Relaxed point defects in YZr2N3 (I4/mmm)

Each is one defect in a periodic cell, named by the atoms that it adds and removes. Nearby atoms may have rearranged, and its site needn't be the most stable one. Unless it was free, the lattice is the bulk crystal's, which may come from another functional.

One interstitial Mn atom (MnN36Y12Zr24), relaxed in r2SCAN with the lattice free:
73
Lattice="-6.6976 6.6463 -0.0316 -1.6467 -8.3129 7.0077 8.41 1.6669 7.0558" pbc="T T T"
N -3.433 0.14 2.304
Zr -1.641 1.685 2.302
N -3.261 3.287 2.317
Zr -4.767 4.986 2.255
N 0.252 0.109 2.4
N -6.498 3.248 2.381
Mn -0.451 -1.624 2.837
N -1.589 -1.67 4.539
N -4.962 1.628 4.544
N -1.622 1.634 4.548
N -1.635 4.997 4.518
Zr 0.058 -3.394 4.642
N 1.83 -1.659 4.591
Zr -3.311 -0.026 4.579
Zr 3.392 0.015 4.623
Zr 0.077 0.097 4.649
N 1.748 1.705 4.577
Zr -3.276 3.304 4.577
Zr 0.066 3.362 4.605
N -0.081 6.661 6.814
Y -1.624 -5.009 6.946
N -3.283 -3.332 6.919
Y -4.953 -1.66 6.907
Y -1.613 -1.668 6.921
N -6.66 -0.023 6.939
N -3.289 -0.002 6.904
N 3.355 0.009 6.924
Y -4.974 1.641 6.936
Y -1.629 1.661 6.949
Y 4.998 1.728 6.89
N -3.326 3.297 6.94
Y -1.7 4.934 6.869
N 0.053 -3.341 6.964
Y 1.712 -1.67 6.952
N 0.051 0.007 6.975
Y 1.706 1.692 6.973
N 0.042 3.354 6.964
N 3.36 3.371 6.963
Y 1.706 5.048 7.042
Y 1.719 8.273 7.041
Zr 6.109 -0.002 9.008
Zr 0.069 -6.636 9.321
Zr -3.244 -3.318 9.278
Zr 0.057 -3.298 9.304
Zr 3.392 -3.349 9.33
N -1.614 -1.661 9.333
N -4.905 -1.627 9.329
Zr -3.263 -0.005 9.302
Zr 0.047 -0.009 9.306
Zr 3.236 -0.01 9.329
Zr 0.043 3.278 9.326
Zr 3.392 3.342 9.345
N -1.604 -4.998 9.352
N 1.723 -4.985 9.374
N 4.972 -1.812 9.364
N 1.702 -1.689 9.368
N -1.613 1.667 9.351
N 1.699 1.697 9.367
N 3.411 -6.632 11.56
Zr 5.11 -4.992 11.644
Zr 1.718 -4.948 11.62
N 0.064 -3.303 11.599
N 3.407 -3.32 11.577
N 6.769 -3.31 11.605
Zr -1.606 -1.662 11.61
Zr 1.734 -1.659 11.644
Zr 5.073 -1.66 11.629
N 0.056 -0.014 11.595
N 3.403 -0.013 11.59
Zr 1.74 1.621 11.633
N 5.112 -5.009 14.004
Y 3.453 -3.324 13.973
N 1.792 -1.658 13.978
